Relaxed surfaces of La3Fe2Sb6 (Cmme)

Miller indices refer to the conventional cell with roughly a = 6.3 Å, b = 18.8 Å, c = 10.2 Å. A slab's termination, or an adsorbate's site, needn't be the most stable one. Unless it was free, the lattice is the bulk crystal's, which may come from another functional.

A (010) slab (16 Fe, 24 La and 48 Sb atoms), relaxed in r2SCAN:
88
Lattice="6.189 0 0 0 20.767 0 0 0 34.4047" pbc="T T F"
Sb 1.547 5.192 7.784
Sb 4.642 5.192 7.784
La 3.094 2.495 9.239
La 0 7.888 9.239
Sb 0 11.689 9.391
Sb 3.094 19.461 9.391
Sb 0 1.164 9.521
Sb 3.094 9.22 9.521
La 3.094 12.819 9.519
La 0 18.331 9.519
Sb 1.547 5.192 10.624
Sb 4.642 5.192 10.624
Sb 1.547 15.575 10.655
Sb 4.642 15.575 10.655
Fe 1.734 0.003 11.231
Fe 4.455 0.003 11.231
Fe 1.36 10.38 11.231
Fe 4.829 10.38 11.231
Sb 3.094 1.931 12.468
La 0 2.805 12.464
La 3.094 7.579 12.464
Sb 0 8.452 12.468
La 0 13.16 12.483
La 3.094 17.991 12.483
Sb 3.094 12.015 12.563
Sb 0 19.135 12.563
Fe 1.753 0.026 13.801
Fe 4.436 0.026 13.801
Fe 1.342 10.357 13.801
Fe 4.847 10.357 13.801
Sb 1.547 15.575 14.117
Sb 4.642 15.575 14.117
Sb 1.547 5.192 14.22
Sb 4.642 5.192 14.22
Sb 0 1.219 15.501
Sb 3.094 9.164 15.501
Sb 0 11.676 15.632
Sb 3.094 19.475 15.632
La 3.094 2.509 15.7
La 0 7.874 15.7
La 3.094 12.866 15.715
La 0 18.285 15.715
Sb 1.547 5.192 17.24
Sb 4.642 5.192 17.24
Sb 1.547 15.575 17.165
Sb 4.642 15.575 17.165
La 0 2.482 18.69
La 3.094 7.901 18.69
La 0 12.893 18.705
La 3.094 18.257 18.705
Sb 3.094 1.292 18.773
Sb 0 9.091 18.773
Sb 3.094 11.603 18.904
Sb 0 19.548 18.904
Sb 1.547 15.575 20.185
Sb 4.642 15.575 20.185
Sb 1.547 5.192 20.288
Sb 4.642 5.192 20.288
Fe 1.342 10.41 20.604
Fe 4.847 10.41 20.604
Fe 1.753 20.74 20.604
Fe 4.436 20.74 20.604
Sb 0 1.631 21.841
Sb 3.094 8.752 21.841
La 3.094 2.776 21.922
La 0 7.608 21.922
Sb 0 12.315 21.937
La 3.094 13.188 21.941
La 0 17.962 21.941
Sb 3.094 18.836 21.937
Fe 1.36 10.387 23.174
Fe 4.829 10.387 23.174
Fe 1.734 20.764 23.174
Fe 4.455 20.764 23.174
Sb 1.547 5.192 23.749
Sb 4.642 5.192 23.749
Sb 1.547 15.575 23.781
Sb 4.642 15.575 23.781
La 0 2.436 24.886
La 3.094 7.948 24.886
Sb 3.094 11.547 24.884
Sb 0 19.603 24.884
Sb 3.094 1.306 25.014
Sb 0 9.078 25.014
La 0 12.879 25.165
La 3.094 18.271 25.165
Sb 1.547 15.575 26.621
Sb 4.642 15.575 26.621

A (010) slab (8 Fe, 12 La and 24 Sb atoms, net moment 0.2 μB), relaxed in r2SCAN with the first 22 atoms held:
44
Lattice="6.189 0 0 0 10.3835 0 0 0 32.9061" pbc="T T F"
Sb 3.094 1.775 12.511
La 0 2.75 12.511
La 3.094 7.633 12.511
Sb 0 8.608 12.511
Fe 1.547 0 13.8
Fe 4.642 0 13.8
Sb 1.547 5.192 14.165
Sb 4.642 5.192 14.165
Sb 0 1.244 15.581
Sb 3.094 9.139 15.581
La 3.094 2.502 15.704
La 0 7.881 15.704
Sb 1.547 5.192 17.202
Sb 4.642 5.192 17.202
La 0 2.502 18.701
La 3.094 7.881 18.701
Sb 3.094 1.244 18.824
Sb 0 9.139 18.824
Sb 1.547 5.192 20.24
Sb 4.642 5.192 20.24
Fe 1.547 0 20.605
Fe 4.642 0 20.605
Sb 1.547 5.192 7.853
Sb 4.642 5.192 7.853
La 3.094 2.493 9.303
La 0 7.89 9.303
Sb 0 1.235 9.471
Sb 3.094 9.148 9.471
Sb 1.547 5.192 10.702
Sb 4.642 5.192 10.702
Fe 1.547 0 11.236
Fe 4.642 0 11.236
Sb 0 1.778 21.87
La 3.094 2.815 21.938
La 0 7.568 21.938
Sb 3.094 8.606 21.87
Fe 1.547 0 23.176
Fe 4.642 0 23.176
Sb 1.547 5.192 23.829
Sb 4.642 5.192 23.829
La 0 2.443 24.927
La 3.094 7.94 24.927
Sb 3.094 1.242 24.961
Sb 0 9.142 24.961

A (001) slab (16 Fe, 24 La and 48 Sb atoms, net moment 0.4 μB), relaxed in r2SCAN with the first 38 atoms held:
88
Lattice="6.189 0 0 0 18.7647 0 0 0 33.9655" pbc="T T F"
Fe 1.547 3.403 13.012
Fe 4.642 3.403 13.012
Fe 1.547 5.98 13.012
Fe 4.642 5.98 13.012
Fe 1.547 12.785 13.012
Fe 4.642 12.785 13.012
Fe 1.547 15.362 13.012
Fe 4.642 15.362 13.012
Sb 0 1.622 14.256
Sb 0 7.761 14.256
Sb 3.094 11.004 14.256
Sb 3.094 17.143 14.256
Sb 3.094 4.691 14.787
Sb 0 14.074 14.787
La 3.094 1.499 15.514
La 3.094 7.884 15.514
La 0 10.881 15.514
La 0 17.266 15.514
La 0 4.691 15.762
La 3.094 14.074 15.762
Sb 1.547 0 18.203
Sb 4.642 0 18.203
Sb 1.547 3.037 18.203
Sb 4.642 3.037 18.203
Sb 1.547 6.345 18.203
Sb 4.642 6.345 18.203
Sb 1.547 9.382 18.203
Sb 4.642 9.382 18.203
Sb 1.547 12.42 18.203
Sb 4.642 12.42 18.203
Sb 1.547 15.727 18.203
Sb 4.642 15.727 18.203
La 3.094 4.691 20.645
La 0 14.074 20.645
La 0 1.499 20.893
La 0 7.884 20.893
La 3.094 10.881 20.893
La 3.094 17.266 20.893
Sb 1.658 12.531 7.653
Sb 4.531 12.531 7.653
Sb 1.658 15.616 7.653
Sb 4.531 15.616 7.653
Sb 1.402 2.773 7.798
Sb 4.787 2.773 7.798
Sb 1.402 6.609 7.798
Sb 4.787 6.609 7.798
Sb 1.446 9.473 7.996
Sb 4.743 9.473 7.996
Sb 1.446 18.674 7.996
Sb 4.743 18.674 7.996
La 3.094 4.691 10.042
La 0 14.074 10.214
La 3.094 10.909 10.553
La 3.094 17.238 10.553
La 0 1.454 10.672
La 0 7.929 10.672
Sb 0 4.691 11.22
Sb 3.094 14.074 11.233
Sb 3.094 1.634 11.788
Sb 3.094 7.748 11.788
Sb 0 11.023 11.798
Sb 0 17.124 11.798
Sb 3.094 1.639 21.958
Sb 0 4.691 21.966
Sb 3.094 7.743 21.958
Sb 0 11.021 21.959
Sb 3.094 14.074 21.965
Sb 0 17.126 21.959
Fe 1.875 3.465 23.482
Fe 4.314 3.465 23.482
Fe 1.875 5.917 23.482
Fe 4.314 5.917 23.482
Fe 1.22 12.847 23.483
Fe 4.969 12.847 23.483
Fe 1.22 15.3 23.483
Fe 4.969 15.3 23.483
Sb 0 1.735 24.624
Sb 0 7.647 24.624
Sb 3.094 11.118 24.625
Sb 3.094 17.029 24.625
La 3.094 1.426 25.278
La 3.094 7.956 25.278
La 0 10.809 25.279
La 0 17.338 25.279
La 0 4.691 25.739
Sb 3.094 4.691 25.721
Sb 0 14.074 25.72
La 3.094 14.074 25.74

A (021) slab (16 Fe, 24 La and 48 Sb atoms), relaxed in r2SCAN with the first 32 atoms held:
88
Lattice="6.189 0 0 0 27.989 0 0 0 29.3663" pbc="T T F"
Sb 3.094 7.868 12.178
Sb 0 21.863 12.178
La 0 12.89 12.579
La 3.094 26.884 12.579
Sb 1.547 1.816 12.989
Sb 4.642 1.816 12.989
Sb 1.547 15.81 12.989
Sb 4.642 15.81 12.989
La 3.094 4.843 13.65
La 0 18.838 13.65
Sb 0 9.715 13.847
Sb 3.094 23.709 13.847
Sb 0 5.694 14.585
Sb 3.094 19.688 14.585
La 3.094 10.565 14.781
La 0 24.56 14.781
Sb 1.547 13.593 15.443
Sb 4.642 13.593 15.443
Sb 1.547 27.587 15.443
Sb 4.642 27.587 15.443
La 0 2.518 15.853
La 3.094 16.513 15.853
Sb 3.094 7.54 16.253
Sb 0 21.535 16.253
Sb 3.094 3.242 16.506
Sb 0 17.236 16.506
Fe 1.547 5.423 16.741
Fe 4.642 5.423 16.741
Fe 1.547 19.417 16.741
Fe 4.642 19.417 16.741
La 0 8.556 17.005
La 3.094 22.55 17.005
La 3.094 3.028 8.131
La 0 17.022 8.131
Sb 1.425 5.768 8.301
Sb 4.764 5.768 8.301
Sb 1.67 19.762 8.301
Sb 4.519 19.762 8.301
La 3.094 8.507 9.011
La 0 22.501 9.011
Sb 0 9.452 9.136
Sb 3.094 23.446 9.136
Sb 0 13.972 9.151
Sb 3.094 27.966 9.151
Fe 1.183 11.676 9.898
Fe 5.006 11.676 9.898
Fe 1.911 25.67 9.898
Fe 4.278 25.67 9.898
La 0 0.833 10.275
La 3.094 14.827 10.275
Sb 1.514 3.881 10.748
Sb 4.675 3.881 10.748
Sb 1.58 17.875 10.748
Sb 4.609 17.875 10.748
La 0 6.843 11.389
La 3.094 20.838 11.389
Fe 1.32 9.856 11.572
Fe 4.869 9.856 11.572
Fe 1.775 23.85 11.572
Fe 4.414 23.85 11.572
Sb 3.094 11.953 11.708
Sb 0 25.947 11.708
Sb 1.588 11.497 17.747
Sb 4.601 11.497 17.747
Sb 1.507 25.492 17.747
Sb 4.682 25.492 17.747
La 3.094 0.524 18.213
La 0 14.518 18.213
Fe 1.729 3.705 18.745
Fe 4.46 3.705 18.745
Fe 1.366 17.699 18.745
Fe 4.823 17.699 18.745
Sb 0 5.759 19.013
Sb 3.094 19.754 19.013
Sb 0 1.687 19.078
Sb 3.094 15.681 19.078
La 3.094 6.755 19.443
La 0 20.749 19.443
Sb 1.474 9.646 20.031
Sb 4.715 9.646 20.031
Sb 1.621 23.64 20.031
Sb 4.568 23.64 20.031
La 3.094 12.692 20.554
La 0 26.687 20.554
Sb 3.094 2.706 20.778
Sb 0 16.701 20.778
Sb 0 13.825 21.331
Sb 3.094 27.82 21.331
